Relaxed point defects in Ba3CdMgAs2Se2 (R3m)

Each is one defect in a periodic cell, named by the atoms that it adds and removes. Nearby atoms may have rearranged, and its site needn't be the most stable one. Unless it was free, the lattice is the bulk crystal's, which may come from another functional.

One Se vacancy (As14Ba21Cd7Mg7Se13, net moment 0.9 μB), relaxed in r2SCAN+rVV10:
62
Lattice="11.4045 -3.9506 0 -20.5282 -3.9506 0 -11.4045 -1.3169 -15.4451" pbc="T T T"
Ba -22.808 -5.318 -15.408
Ba -13.729 -5.242 -15.408
Ba -9.082 -5.242 -15.409
Se -18.248 -7.902 -13.507
Se -13.677 -7.898 -13.524
Se -15.959 -3.951 -13.511
Se -11.406 -3.96 -13.523
Se -6.846 -3.959 -13.511
Se -20.535 -3.944 -13.522
Se -2.286 -3.944 -13.511
Ba -20.525 -6.584 -11.553
Ba -15.969 -6.587 -11.554
Ba -11.406 -6.584 -11.553
Ba -6.843 -6.587 -11.552
Ba -13.683 -2.629 -11.55
Ba -9.129 -2.629 -11.553
Ba -4.567 -2.63 -11.552
As -22.811 -5.271 -9.487
As -18.246 -5.269 -9.486
As -13.685 -5.265 -9.488
As -9.126 -5.269 -9.486
As -4.564 -5.264 -9.487
As -0.002 -5.267 -9.481
As -6.847 -1.316 -9.487
Mg -13.687 -7.9 -8.655
Mg -20.531 -3.954 -8.659
Mg 2.277 -3.951 -8.653
Mg -15.964 -3.948 -8.659
Mg -11.406 -3.948 -8.653
Mg -6.848 -3.948 -8.659
Mg -2.281 -3.95 -8.654
Cd -22.813 -5.267 -6.737
Cd -18.24 -5.269 -6.736
Cd -13.68 -5.274 -6.737
Cd -9.122 -5.271 -6.736
Cd -4.561 -5.265 -6.737
Cd 0.002 -5.268 -6.726
Cd -6.836 -1.312 -6.736
As -13.684 -7.901 -5.937
As -20.524 -3.953 -5.937
As -11.402 -3.951 -5.925
As -6.842 -3.951 -5.937
As -2.279 -3.952 -5.925
As 2.283 -3.951 -5.925
As -15.963 -3.949 -5.937
Ba -13.729 -2.662 -3.973
Ba -9.076 -2.662 -3.972
Ba 0.001 -2.581 -3.974
Ba -15.963 -6.588 -3.911
Ba -11.406 -6.587 -3.912
Ba -6.841 -6.585 -3.906
Ba -4.56 -2.632 -3.911
Se -18.269 -5.296 -1.962
Se -4.526 -5.269 -1.963
Se -13.667 -5.235 -1.96
Se -9.14 -5.235 -1.962
Se -6.88 -1.315 -1.959
Se -2.263 -1.348 -1.96
Ba -6.844 -3.955 -0.012
Ba 6.843 -3.951 -0.021
Ba -20.524 -3.949 -0.011
Ba -15.969 -3.948 -0.012
